Relaxed structures: β-Al0.25In0.5Ga1.25O3/β-Al0.25In0.25Ga1.5O3 on β-Ga2O3(010)

Each layer is strained to the substrate's lattice, and an alloy is one ordered cell. In a superlattice, the layers' middles were held while the interfaces relaxed.

A superlattice of the two layers (Al8Ga37In11O84), relaxed in r2SCAN:
140
Lattice="5.809 0 0 -2.9251 11.8998 0 0 0 21.8747" pbc="T T T"
O 2.879 6.173 0.009
In -0.093 7.881 0.026
O 0.185 10.005 0.041
O 2.714 9.992 0.044
O 4.328 0.006 1.524
Ga 1.27 1.78 1.512
O 1.494 3.785 1.534
O 4.333 3.895 1.517
Ga 0.021 4.886 1.545
O -1.457 11.796 1.549
Ga 2.892 7.154 1.587
O 1.347 8.151 1.63
Al 1.526 10.075 1.556
O -1.335 8.02 1.698
Ga 4.31 0.96 3.092
O 0.11 1.845 3.078
O 2.703 1.89 3.096
In 2.987 4.03 3.088
O 0.075 5.961 3.054
O 2.85 6.145 3.115
Ga -0.053 7.924 3.123
O 0.162 9.902 3.093
O 2.654 9.988 3.096
Ga -1.496 10.771 3.078
Ga 1.283 1.776 4.626
O 1.488 3.822 4.626
O 4.365 3.966 4.626
Ga 0.044 4.976 4.626
Ga 2.921 7.195 4.626
O -1.253 8.007 4.626
O 1.318 8.125 4.626
Al 1.507 10.015 4.626
O -1.467 11.759 4.626
O 1.371 11.841 4.626
Ga 4.303 0.946 6.168
O 0.108 1.821 6.168
O 2.705 1.899 6.168
In 2.989 4.064 6.168
O 0.098 5.99 6.168
O 2.887 6.193 6.168
Ga -0.062 7.92 6.168
O 0.155 9.881 6.168
O 2.657 9.943 6.168
Ga -1.503 10.758 6.168
Ga 1.272 1.776 7.731
O 1.483 3.814 7.713
O 4.365 3.958 7.718
Ga 0.042 4.976 7.722
Ga 2.921 7.181 7.715
O -1.25 7.983 7.695
O 1.326 8.133 7.72
Al 1.515 10.043 7.725
O -1.463 11.77 7.708
O 1.379 11.871 7.726
O 2.851 6.142 9.235
Ga -0.053 7.929 9.216
O 0.157 9.91 9.249
Ga 4.329 0.98 9.276
O 0.151 1.826 9.329
O 2.698 1.884 9.309
In 2.979 4.026 9.26
O 0.087 5.956 9.296
O 2.663 10.009 9.255
Ga -1.489 10.808 9.279
O -1.326 8.01 10.651
O 1.352 8.159 10.723
Al 1.316 1.778 10.841
O 1.479 3.73 10.816
O 4.322 3.915 10.831
Ga 0.031 4.871 10.805
Ga 2.895 7.154 10.767
Al 1.533 10.078 10.8
O -1.459 11.847 10.804
O 1.397 11.898 10.828
In -0.091 7.881 12.334
O 0.179 10.009 12.317
O 2.719 10.008 12.316
Ga 4.342 1.023 12.37
O 0.194 1.818 12.391
O 2.683 1.879 12.367
In 2.948 4.035 12.38
O 0.095 5.773 12.417
O 2.873 6.176 12.353
Ga -1.467 10.886 12.373
O -1.406 8.038 13.943
O 1.37 8.138 13.949
Ga 1.601 10.117 13.949
O -1.464 11.854 13.947
O 4.334 0.095 13.964
Al 1.302 1.775 13.958
O 1.486 3.694 13.957
O 4.282 3.849 13.962
Ga 0.004 4.779 13.968
Ga 2.877 7.098 13.959
Ga 4.351 1.062 15.543
O 0.203 1.846 15.543
O 2.676 1.874 15.543
In 2.944 4.003 15.543
O 0.05 5.745 15.543
O 2.825 6.119 15.543
In -0.081 7.885 15.543
O 0.179 10.027 15.543
O 2.751 10.049 15.543
Ga -1.443 10.927 15.543
O 4.34 0.115 17.126
Al 1.305 1.785 17.126
O 1.483 3.7 17.126
O 4.283 3.84 17.126
Ga 0 4.782 17.126
Ga 2.872 7.082 17.126
O -1.412 8.013 17.126
O 1.377 8.135 17.126
Ga 1.595 10.135 17.126
O -1.459 11.873 17.126
Ga 4.353 1.054 18.707
O 0.204 1.838 18.699
O 2.676 1.867 18.709
In 2.942 4.009 18.7
O 0.063 5.756 18.691
O 2.842 6.13 18.716
In -0.086 7.885 18.712
O 0.185 10.019 18.695
O 2.757 10.027 18.702
Ga -1.439 10.908 18.695
O 4.331 0.069 20.267
Al 1.322 1.77 20.258
O 1.49 3.703 20.272
O 4.289 3.859 20.265
Ga 0.012 4.782 20.262
Ga 2.881 7.107 20.29
O -1.414 8.067 20.303
O 1.367 8.131 20.294
Ga 1.605 10.101 20.289
O -1.468 11.84 20.285
Ga 4.329 1.009 21.846
O 0.161 1.833 21.778
O 2.689 1.882 21.796
In 2.958 4.034 21.844
O 0.086 5.782 21.808
Ga -1.469 10.858 21.845
